Relaxed structures from a DFT study of Cl substituting for Co at the coincidence interface of B20 CoSi(001) with N-terminated TiN(111)

They can include metastable forms and reference structures, such as a clean host or a free molecule. Learned potentials proposed many of the starting structures, and made any amorphous part.

A periodic cell (ClCo71N60Si72Ti45), relaxed in r2SCAN with the first 54 atoms held:
249
Lattice="8.7644 0 0 -4.3822 13.1466 0 0.7467 -0.1852 22.2947" pbc="T T T"
Ti 0.09 1.75 17.892
Ti 5.977 6.956 17.897
Ti 0.124 12.297 17.925
Ti 6.015 1.684 18.019
Ti 1.597 4.384 18.033
Ti 4.493 4.379 17.973
Ti 3.064 6.923 18.027
Ti 3.074 1.722 18.06
Ti 7.395 4.309 18.058
Ti 0.034 7.047 18.051
Ti 1.582 9.596 18.06
Ti 4.477 9.56 18.067
Ti -1.312 9.662 18.142
Ti -2.784 12.291 18.069
Ti 3.059 12.15 18.187
N 5.948 5.239 18.941
N 3.077 0.031 19.008
N 5.958 -0.015 18.958
N 1.532 2.603 18.969
N 4.574 2.638 19.04
N 7.462 2.602 19.043
N 3.011 5.203 19.038
N 0.084 5.272 19.012
N 8.906 0.105 19.114
N 4.559 7.703 19.064
N -1.406 7.953 19.092
N 0.186 10.664 19.104
N 1.567 7.877 19.211
N 3.033 10.432 19.178
N -2.846 10.471 19.238
Co 2.188 0.262 20.638
Si 5.327 7.133 20.629
Co -2.133 9.058 20.647
Co 2.132 9.245 20.639
Co 6.234 0.248 20.744
Si 5.294 2.733 20.652
Si 1.304 2.799 20.677
Si 0.887 11.247 20.675
Si -0.209 4.94 20.756
Co 2.172 4.979 20.778
Co 6.237 5.01 20.767
Si 1.281 7.085 20.806
Si -3.098 11.272 20.809
Si 8.546 0.301 20.894
Co 7.627 2.656 21.034
Co 3.392 11.308 21.538
Si 4.17 0.264 21.617
Si -0.113 9.065 21.648
Si 4.188 4.735 21.657
Co -0.956 6.961 21.7
Si 4.215 9.076 21.666
Co 3.294 2.582 21.787
Co 3.347 6.999 21.851
Co -1.056 11.274 21.852
Co 0.275 1.764 0.295
Co 4.821 1.871 0.501
Si 5.752 4.074 0.529
Si 1.225 4.099 0.628
Co 0.409 6.199 0.621
Co 4.812 10.545 0.621
Co 0.453 10.609 0.63
Si 1.313 12.816 0.605
Si -3.145 12.868 0.628
Co 4.819 6.245 0.665
Si 5.689 8.43 0.664
Si 1.281 8.493 0.708
Si 7.012 1.861 1.275
Si -1.696 6.195 1.445
Si 2.672 1.838 1.476
Co -0.853 3.947 1.519
Co 3.581 3.991 1.535
Si 2.682 6.232 1.545
Si 2.658 10.669 1.463
Co -0.829 12.777 1.549
Co 3.534 12.775 1.515
Co -0.827 8.378 1.562
Co 3.559 8.411 1.587
Si -1.69 10.61 1.565
Co 1.329 0.539 2.783
Co 5.73 0.545 2.759
Si 0.455 2.645 2.792
Si 4.881 2.655 2.795
Co 1.339 4.89 2.787
Co 5.741 4.886 2.767
Si 0.484 7.05 2.848
Si 4.878 7.048 2.849
Co 1.344 9.323 2.831
Co 5.725 9.303 2.827
Si 0.486 11.46 2.868
Si 4.853 11.451 2.851
Si 7.85 0.488 3.633
Si -0.894 4.838 3.632
Si 3.489 0.475 3.668
Co 2.609 2.692 3.677
Co 6.995 2.692 3.678
Si 3.493 4.841 3.651
Co -1.756 7.094 3.694
Co 2.619 7.103 3.716
Si -0.887 9.246 3.693
Si 3.477 9.271 3.687
Co -1.76 11.487 3.74
Co 2.621 11.496 3.72
Co 0.437 6.173 4.949
Co 0.425 1.787 4.952
Co 4.819 1.786 4.96
Si 1.296 4.024 4.984
Si 5.679 4.011 4.992
Co 4.812 6.173 4.95
Si 1.299 8.429 5.044
Si 5.691 8.434 5.018
Co 0.433 10.58 5.013
Co 4.797 10.583 5.005
Si -3.091 12.801 5.029
Si 1.291 12.794 5.053
Si 2.681 1.822 5.823
Si 7.045 1.837 5.838
Si -1.697 6.22 5.795
Si 2.688 6.227 5.834
Co -0.845 3.98 5.86
Co 3.539 3.96 5.861
Co -0.839 8.389 5.896
Co 3.53 8.41 5.88
Si -1.676 10.627 5.89
Si 2.647 10.634 5.906
Co -0.832 12.733 5.933
Co 3.519 12.745 5.905
Co 1.375 0.509 7.145
Si 0.494 2.665 7.126
Co 1.342 4.902 7.109
Co 5.763 4.874 7.087
Si 4.875 7.066 7.097
Co 5.79 9.31 7.127
Co 5.733 0.507 7.167
Si 4.864 2.617 7.22
Si 0.48 7.021 7.184
Co 1.326 9.286 7.167
Si 4.874 11.455 7.202
Si 0.462 11.408 7.411
Co 2.668 2.646 8.043
Si 3.42 4.811 8.013
Co -1.759 7.055 7.955
Si 7.81 0.422 8.066
Si 3.53 0.454 8.099
Co 7.012 2.743 8.072
Si -0.835 4.92 8.074
Co 2.656 7.059 8.056
Si 3.406 9.208 8.07
Si -0.795 9.204 8.174
Co -1.727 11.412 8.183
Co 2.505 11.513 8.355
Co 0.39 1.819 9.145
Co 4.86 6.112 9.078
Co 4.804 10.529 9.188
Si 1.29 3.979 9.267
Si 5.635 3.998 9.306
Si 5.706 8.394 9.296
Si -3.109 12.85 9.373
Co 4.855 1.784 9.457
Cl 0.624 6.742 9.897
Co 0.331 10.48 10.058
Si 7.124 1.839 10.209
Co 3.709 8.228 10.193
Si 1.259 12.819 10.18
Si 2.319 1.872 10.35
Co 3.497 3.87 10.274
Co -0.711 4.028 10.274
Si 3.116 6.134 10.335
Co -1.116 8.084 10.255
Co 3.673 12.847 10.345
Co -1.064 12.866 10.277
Si 6.617 5.9 10.425
Si -2.015 10.407 10.38
Si 2.954 10.526 10.391
Si 1.506 8.57 10.49
N 7.365 2.632 11.8
N 3.026 5.283 11.849
N 1.634 2.468 11.926
N 4.485 2.709 11.87
N 8.905 -0.049 12.02
N 0.023 5.153 11.967
N 5.978 5.401 12.01
N 4.468 7.937 12.024
N -2.728 10.495 11.999
N 0.172 10.533 12.027
N 1.584 13.031 11.963
N 3.034 0.006 12.065
N -1.336 7.903 12.115
N 1.548 7.94 12.128
N 3 10.534 12.12
Ti 4.508 0.979 12.88
Ti 0.144 3.485 12.859
Ti 7.441 0.849 12.951
Ti 3.042 3.516 12.974
Ti 5.926 3.557 12.978
Ti 4.521 6.218 13.048
Ti 0.083 8.842 13.048
Ti 5.961 8.756 13.049
Ti 4.541 11.432 13.007
Ti -1.288 11.454 13
Ti 1.578 0.837 13.1
Ti 1.528 6.112 13.056
Ti -1.292 6.169 13.085
Ti 3.082 8.765 13.065
Ti 1.562 11.403 13.172
N 5.958 1.762 14.225
N 1.564 4.35 14.242
N 4.49 4.404 14.248
N 0.099 1.735 14.277
N 3.067 1.757 14.276
N 7.423 4.353 14.27
N 0.126 7.002 14.348
N 3.011 7.01 14.317
N 5.955 7.028 14.333
N -2.803 12.239 14.336
N 3.062 12.268 14.324
N 1.57 9.636 14.399
N 4.505 9.646 14.353
N -1.34 9.657 14.367
N 0.117 12.268 14.352
Ti 7.421 2.644 15.443
Ti 3.05 0.005 15.511
Ti 5.98 0.041 15.492
Ti 1.578 2.632 15.476
Ti 4.506 2.63 15.475
Ti 0.11 5.213 15.535
Ti 3.04 5.247 15.482
Ti 5.95 5.267 15.491
Ti -1.336 7.897 15.545
Ti 8.868 -0.051 15.565
Ti 1.571 7.88 15.563
Ti 4.466 7.878 15.558
Ti -2.797 10.503 15.577
Ti 0.107 10.504 15.587
Ti 3.055 10.505 15.602
N 1.593 0.866 16.731
N 4.506 0.911 16.712
N 7.424 0.872 16.695
N 0.107 3.499 16.689
N 3.031 3.491 16.705
N 5.971 3.494 16.677
N -1.323 6.125 16.715
N 1.558 6.125 16.744
N 4.479 6.101 16.714
N 3.031 8.731 16.811
N 0.105 8.784 16.803
N 5.965 8.776 16.771
N -1.359 11.396 16.773
N 1.611 11.393 16.757
N 4.5 11.373 16.825

A periodic cell (ClCo71N60Si72Ti45), relaxed in r2SCAN with the first 54 atoms held:
249
Lattice="8.7644 0 0 -4.3822 13.1466 0 0.7467 -0.1852 22.2947" pbc="T T T"
Ti 0.09 1.75 17.892
Ti 5.977 6.956 17.897
Ti 0.124 12.297 17.925
Ti 6.015 1.684 18.019
Ti 1.597 4.384 18.033
Ti 4.493 4.379 17.973
Ti 3.064 6.923 18.027
Ti 3.074 1.722 18.06
Ti 7.395 4.309 18.058
Ti 0.034 7.047 18.051
Ti 1.582 9.596 18.06
Ti 4.477 9.56 18.067
Ti -1.312 9.662 18.142
Ti -2.784 12.291 18.069
Ti 3.059 12.15 18.187
N 5.948 5.239 18.941
N 3.077 0.031 19.008
N 5.958 -0.015 18.958
N 1.532 2.603 18.969
N 4.574 2.638 19.04
N 7.462 2.602 19.043
N 3.011 5.203 19.038
N 0.084 5.272 19.012
N 8.906 0.105 19.114
N 4.559 7.703 19.064
N -1.406 7.953 19.092
N 0.186 10.664 19.104
N 1.567 7.877 19.211
N 3.033 10.432 19.178
N -2.846 10.471 19.238
Co 2.188 0.262 20.638
Si 5.327 7.133 20.629
Co -2.133 9.058 20.647
Co 2.132 9.245 20.639
Co 6.234 0.248 20.744
Si 5.294 2.733 20.652
Si 1.304 2.799 20.677
Si 0.887 11.247 20.675
Si -0.209 4.94 20.756
Co 2.172 4.979 20.778
Co 6.237 5.01 20.767
Si 1.281 7.085 20.806
Si -3.098 11.272 20.809
Si 8.546 0.301 20.894
Co 7.627 2.656 21.034
Co 3.392 11.308 21.538
Si 4.17 0.264 21.617
Si -0.113 9.065 21.648
Si 4.188 4.735 21.657
Co -0.956 6.961 21.7
Si 4.215 9.076 21.666
Co 3.294 2.582 21.787
Co 3.347 6.999 21.851
Co -1.056 11.274 21.852
Co 0.276 1.767 0.297
Co 4.821 1.873 0.501
Si 5.752 4.079 0.528
Si 1.227 4.104 0.627
Co 0.408 6.203 0.623
Co 4.813 10.546 0.621
Co 0.452 10.61 0.63
Si 1.312 12.818 0.604
Si -3.144 12.869 0.626
Co 4.819 6.25 0.665
Si 5.69 8.433 0.665
Si 1.28 8.495 0.71
Si 7.012 1.867 1.27
Si -1.697 6.204 1.446
Si 2.671 1.842 1.475
Co -0.853 3.958 1.518
Co 3.579 3.998 1.533
Si 2.682 6.238 1.546
Si 2.659 10.67 1.46
Co -0.832 12.78 1.548
Co 3.533 12.778 1.51
Co -0.828 8.384 1.566
Co 3.559 8.415 1.588
Si -1.691 10.612 1.566
Co 1.325 0.543 2.78
Co 5.728 0.549 2.756
Si 0.455 2.654 2.785
Si 4.879 2.662 2.787
Co 1.334 4.902 2.786
Co 5.74 4.896 2.764
Co 1.344 9.33 2.833
Co 5.726 9.307 2.834
Si 4.854 11.453 2.848
Si 0.481 7.058 2.856
Si 4.88 7.057 2.854
Si 0.483 11.464 2.865
Si 7.85 0.495 3.621
Si -0.893 4.864 3.629
Si 3.496 4.856 3.642
Si 3.484 0.482 3.662
Co 2.602 2.703 3.673
Co 6.994 2.705 3.663
Co -1.754 7.109 3.705
Co 2.615 7.112 3.714
Si -0.886 9.254 3.702
Si 3.481 9.274 3.689
Co -1.757 11.49 3.745
Co 2.622 11.501 3.711
Co 0.424 1.797 4.944
Co 4.814 1.792 4.951
Si 5.678 4.033 4.978
Si 1.295 4.052 4.977
Co 0.432 6.201 4.976
Co 4.815 6.186 4.96
Si 1.295 8.443 5.045
Si 5.696 8.436 5.036
Co 0.424 10.598 5.015
Co 4.812 10.585 5.008
Si -3.094 12.804 5.015
Si 1.284 12.795 5.04
Si 2.677 1.83 5.816
Si 7.031 1.86 5.792
Co -0.852 4.018 5.836
Co 3.535 3.968 5.833
Si 2.676 6.233 5.82
Si -1.692 6.254 5.824
Co -0.826 8.403 5.926
Co 3.529 8.386 5.878
Si -1.682 10.623 5.913
Si 2.657 10.629 5.867
Co -0.847 12.737 5.941
Co 3.527 12.731 5.904
Co 1.334 0.536 7.132
Co 5.727 0.507 7.144
Si 0.515 2.731 7.082
Co 1.366 4.922 7.118
Co 5.755 4.896 7.088
Si 4.88 7.048 7.143
Si 4.854 2.639 7.19
Co 5.799 9.272 7.169
Co 1.34 9.354 7.158
Si 4.91 11.416 7.198
Si 0.502 7.101 7.251
Si 0.447 11.437 7.443
Si 7.803 0.6 7.917
Co 2.654 2.69 8.046
Co 6.996 2.809 7.981
Si 3.484 4.793 7.967
Si -0.877 4.889 8.019
Co 2.613 7.041 8.047
Co -1.736 7.056 8.029
Si 3.387 9.111 8.032
Si 3.56 0.489 8.073
Si -0.802 9.219 8.189
Co -1.775 11.439 8.27
Co 2.474 11.586 8.503
Co 0.338 1.951 9.118
Co 4.801 6.084 9.148
Co 4.706 10.337 9.174
Si 1.408 0.037 9.297
Si 5.674 4.035 9.336
Si 1.358 4.078 9.349
Co 0.502 6.147 9.299
Co 4.925 1.815 9.385
Si 5.643 8.282 9.379
Co 0.314 10.49 10.009
Cl 3.989 12.132 10.049
Si 7.109 2.013 10.186
Si 2.75 5.99 10.222
Co 3.601 8.066 10.214
Si 1.143 12.859 10.203
Co -1.072 8.099 10.256
Si 1.22 8.053 10.338
Co -1.09 13.007 10.298
Si 2.262 1.995 10.415
Co 3.599 3.842 10.389
Co -0.655 4.119 10.393
Si 6.758 5.985 10.394
Si 2.6 10.067 10.377
Si -2.035 10.316 10.36
N 7.392 2.65 11.819
N 3.019 5.239 11.84
N 6.006 -0.073 11.919
N 4.481 2.715 11.906
N 1.609 2.492 11.995
N 0.056 5.176 11.967
N 6.015 5.422 11.969
N 4.458 7.919 11.989
N -2.747 10.507 11.965
N 0.158 10.533 11.998
N 2.994 10.496 12.03
N 3.041 0 12.107
N 1.511 7.832 12.078
N -1.351 7.888 12.094
N 8.917 -0.027 12.215
Ti 4.516 0.985 12.87
Ti 0.131 3.494 12.929
Ti 7.46 0.839 13.019
Ti 3.041 3.53 13.002
Ti 5.932 3.565 12.99
Ti 1.508 6.082 13.035
Ti 4.517 6.203 12.985
Ti 3.049 8.73 13.006
Ti 5.945 8.749 13.046
Ti 0.081 8.829 12.991
Ti -1.295 11.439 13.01
Ti 4.528 11.413 13.044
Ti 1.582 0.838 13.126
Ti -1.318 6.174 13.125
Ti 1.572 11.397 13.098
N 5.955 1.76 14.236
N 4.491 4.411 14.249
N 0.107 1.744 14.32
N 3.073 1.756 14.306
N 1.565 4.348 14.274
N 7.423 4.358 14.277
N 3.013 7 14.3
N 5.945 7.03 14.316
N -1.34 9.645 14.343
N 4.489 9.636 14.329
N 3.046 12.247 14.325
N 0.131 12.255 14.336
N 0.127 6.996 14.35
N 1.567 9.625 14.357
N -2.791 12.222 14.362
Ti 3.056 -0.011 15.522
Ti 5.975 0.022 15.493
Ti 1.581 2.622 15.501
Ti 4.516 2.622 15.486
Ti 7.413 2.649 15.461
Ti 3.043 5.255 15.48
Ti 5.949 5.271 15.486
Ti -1.333 7.905 15.538
Ti 1.567 7.881 15.548
Ti 4.469 7.878 15.537
Ti 8.868 -0.063 15.584
Ti 0.108 5.215 15.55
Ti -2.797 10.491 15.58
Ti 0.108 10.493 15.567
Ti 3.048 10.494 15.586
N 1.596 0.859 16.74
N 4.506 0.905 16.716
N 7.421 0.863 16.702
N 0.108 3.501 16.698
N 3.033 3.497 16.71
N 5.97 3.496 16.685
N -1.325 6.13 16.715
N 1.561 6.128 16.742
N 4.478 6.104 16.712
N 3.03 8.726 16.802
N 0.108 8.781 16.798
N 5.963 8.771 16.767
N -1.357 11.386 16.77
N 1.609 11.384 16.75
N 4.497 11.36 16.825

A slab (ClCo71N60Si72Ti45, net moment 0.8 μB), relaxed in r2SCAN with the first 54 atoms held:
249
Lattice="8.7644 0 0 -4.3822 13.1466 0 0 0 33.54" pbc="T T F"
Ti 0.09 1.75 12.358
Ti 4.493 4.379 12.439
Ti 5.977 6.956 12.363
Ti 0.124 12.297 12.391
Ti 3.074 1.722 12.526
Ti 6.015 1.684 12.485
Ti -1.369 4.309 12.524
Ti 1.597 4.384 12.499
Ti 3.064 6.923 12.493
Ti 0.034 7.047 12.517
Ti 1.582 9.596 12.526
Ti 4.477 9.56 12.533
Ti -2.784 12.291 12.535
Ti -1.312 9.662 12.608
Ti 3.059 12.15 12.653
N 1.532 2.603 13.435
N 5.948 5.239 13.408
N 1.576 13.132 13.424
N 3.077 0.031 13.474
N 4.574 2.638 13.506
N 7.462 2.602 13.509
N 3.011 5.203 13.504
N 0.084 5.272 13.478
N 4.559 7.703 13.53
N 0.142 0.105 13.58
N -1.406 7.953 13.558
N 3.033 10.432 13.644
N 0.186 10.664 13.57
N 1.567 7.877 13.677
N -2.846 10.471 13.704
Co 2.188 0.262 15.104
Si 5.294 2.733 15.118
Si 1.304 2.799 15.143
Si 5.327 7.133 15.095
Co -2.133 9.058 15.113
Co 2.132 9.245 15.105
Si 0.887 11.247 15.142
Co 6.234 0.248 15.21
Si -0.209 4.94 15.222
Co 2.172 4.979 15.244
Co 6.237 5.01 15.233
Si 1.281 7.085 15.272
Si -3.098 11.272 15.275
Si 8.546 0.301 15.36
Co 7.627 2.656 15.5
Co 3.392 11.308 16.004
Si 4.17 0.264 16.083
Si 4.188 4.735 16.123
Si -0.113 9.065 16.114
Si 4.215 9.076 16.132
Co -0.956 6.961 16.166
Co 3.294 2.582 16.253
Co 3.347 6.999 16.317
Co -1.056 11.274 16.318
N 0.122 0.021 6.531
N 3.042 0.026 6.529
N 5.964 0.025 6.524
N 1.582 2.661 6.505
N 4.502 2.661 6.503
N 7.426 2.661 6.5
N 0.123 5.304 6.514
N 3.039 5.303 6.512
N 5.963 5.305 6.504
N -1.339 7.934 6.531
N 1.583 7.93 6.54
N 4.499 7.934 6.536
N -2.802 10.549 6.549
N 0.122 10.549 6.544
N 3.043 10.546 6.552
Ti 1.579 0.946 7.276
Ti 4.505 0.943 7.272
Ti 7.427 0.946 7.271
Ti 0.122 3.581 7.26
Ti 3.042 3.582 7.263
Ti 5.963 3.582 7.252
Ti -1.34 6.212 7.279
Ti 1.58 6.21 7.294
Ti 4.503 6.208 7.28
Ti -2.804 8.829 7.312
Ti 0.123 8.829 7.309
Ti 3.042 8.831 7.323
Ti -1.34 11.455 7.306
Ti 1.583 11.458 7.309
Ti 4.502 11.454 7.323
N 0.121 1.744 8.816
N 3.042 1.745 8.82
N 5.964 1.741 8.814
N -1.342 4.372 8.8
N 1.583 4.37 8.813
N 4.5 4.38 8.802
N 0.119 7.014 8.837
N 3.034 7.011 8.837
N 5.969 7.016 8.82
N 0.123 12.251 8.842
N 3.047 12.251 8.844
N -1.337 9.64 8.859
N 1.577 9.632 8.869
N 4.504 9.639 8.858
N -2.802 12.255 8.854
Ti 3.027 -0.001 9.935
Ti 1.578 2.637 9.912
Ti 4.504 2.636 9.935
Ti 7.42 2.665 9.882
Ti 3.038 5.276 9.928
Ti 5.96 5.293 9.919
Ti 1.61 13.14 9.946
Ti 0.119 5.291 9.973
Ti -1.337 7.916 9.954
Ti 1.584 7.895 10.007
Ti 4.485 7.901 9.986
Ti -2.807 10.496 10.02
Ti 0.127 10.52 9.97
Ti 3.053 10.496 10.022
Ti -4.267 13.119 9.984
N 0.106 3.502 11.142
N 5.969 3.494 11.139
N 1.592 0.863 11.187
N 4.505 0.898 11.166
N 7.428 0.865 11.156
N 3.038 3.496 11.169
N -1.326 6.144 11.161
N 1.559 6.131 11.203
N 4.488 6.108 11.163
N -2.799 8.778 11.224
N 0.11 8.78 11.246
N -1.351 11.396 11.216
N 1.608 11.383 11.21
N 3.036 8.729 11.258
N 4.5 11.371 11.272
Co 1.009 1.593 17.078
Co 5.558 1.696 17.28
Si 6.506 3.89 17.302
Si 1.96 3.913 17.408
Co 1.144 6.014 17.407
Si -2.329 8.254 17.445
Co -3.235 10.38 17.395
Co 1.185 10.422 17.413
Si 2.045 12.641 17.383
Si -2.401 12.69 17.406
Co 5.551 6.049 17.458
Si 2.025 8.309 17.489
Si 7.748 1.693 18.062
Si -0.956 6.025 18.231
Si 3.407 1.665 18.256
Co -0.115 3.779 18.348
Co 4.329 3.819 18.326
Si 3.413 6.058 18.33
Si -0.956 10.439 18.342
Si 3.385 10.485 18.256
Co -0.093 12.606 18.334
Co 4.274 12.584 18.309
Co -0.087 8.192 18.352
Co 4.3 8.221 18.368
Co 6.478 0.377 19.545
Co 2.059 0.374 19.569
Si 1.198 2.477 19.609
Si 5.616 2.481 19.591
Co 2.076 4.723 19.583
Co 6.479 4.721 19.552
Co -2.299 9.127 19.612
Co 2.082 9.143 19.622
Si 1.217 6.873 19.66
Si 5.612 6.88 19.665
Si -3.174 11.277 19.651
Si 1.217 11.287 19.652
Si 8.594 0.326 20.434
Si 4.222 0.318 20.455
Co 3.344 2.54 20.481
Co 7.72 2.556 20.484
Si -0.152 4.684 20.458
Si 4.229 4.68 20.461
Co -1.025 6.919 20.515
Co 3.356 6.93 20.523
Si -0.157 9.075 20.487
Si 4.223 9.09 20.483
Co -1.029 11.326 20.529
Co 3.351 11.327 20.512
Co 1.157 1.632 21.775
Co 5.548 1.628 21.764
Si 2.032 3.86 21.828
Si 6.421 3.863 21.834
Co 1.165 6.006 21.791
Co 5.549 6.003 21.784
Si -2.339 8.257 21.85
Si 2.037 8.259 21.841
Co -3.215 10.404 21.799
Co 1.153 10.412 21.802
Si -2.359 12.644 21.837
Si 2.03 12.645 21.835
Si 3.407 1.678 22.641
Si 7.784 1.675 22.637
Si -0.97 6.056 22.647
Si 3.412 6.063 22.648
Co -0.109 3.815 22.701
Co 4.277 3.822 22.69
Co -0.106 8.205 22.7
Co 4.284 8.213 22.71
Si -0.978 10.458 22.677
Si 3.405 10.457 22.652
Co -0.117 12.592 22.722
Co 4.271 12.596 22.701
Co 2.078 0.368 23.984
Co 6.462 0.374 23.979
Si 1.198 2.505 24.048
Si 5.586 2.51 24.04
Co 2.098 4.751 23.968
Co 6.482 4.751 23.972
Si 1.213 6.889 24.043
Si 5.599 6.899 24.047
Co -2.265 9.141 24
Co 2.101 9.132 23.961
Si -3.177 11.266 24.053
Si 1.192 11.284 24.076
Co 3.335 2.562 24.844
Si 4.231 4.704 24.844
Si -0.133 9.057 24.844
Si 4.195 0.3 24.909
Si 8.575 0.308 24.87
Co 7.72 2.524 24.871
Si -0.155 4.681 24.856
Co -1.033 6.912 24.864
Co 3.348 6.922 24.861
Si 4.225 9.075 24.867
Co 3.338 11.293 24.873
Co -1.043 11.336 24.997
Co 5.53 1.584 26.142
Co 1.213 5.976 26.137
Co 5.6 5.993 26.142
Co 1.196 10.362 26.138
Co 1.216 1.599 26.181
Co -3.195 10.367 26.167
Si -2.421 12.608 26.271
Si 6.472 3.842 26.406
Si 2.094 3.859 26.432
Si -2.292 8.223 26.435
Si 2.092 8.22 26.416
Si 1.958 12.572 26.388
Si 7.78 1.609 27.041
Si 3.429 1.743 27.026
Co -0.112 3.769 26.978
Co 4.298 3.835 26.97
Si -0.931 5.971 27.016
Si 3.45 6.006 27.023
Co -0.088 8.122 26.957
Co 4.273 8.163 26.986
Si 3.406 10.355 27.038
Co 4.189 12.546 27
Si -0.918 10.268 27.099
Cl -1.08 11.049 29.037
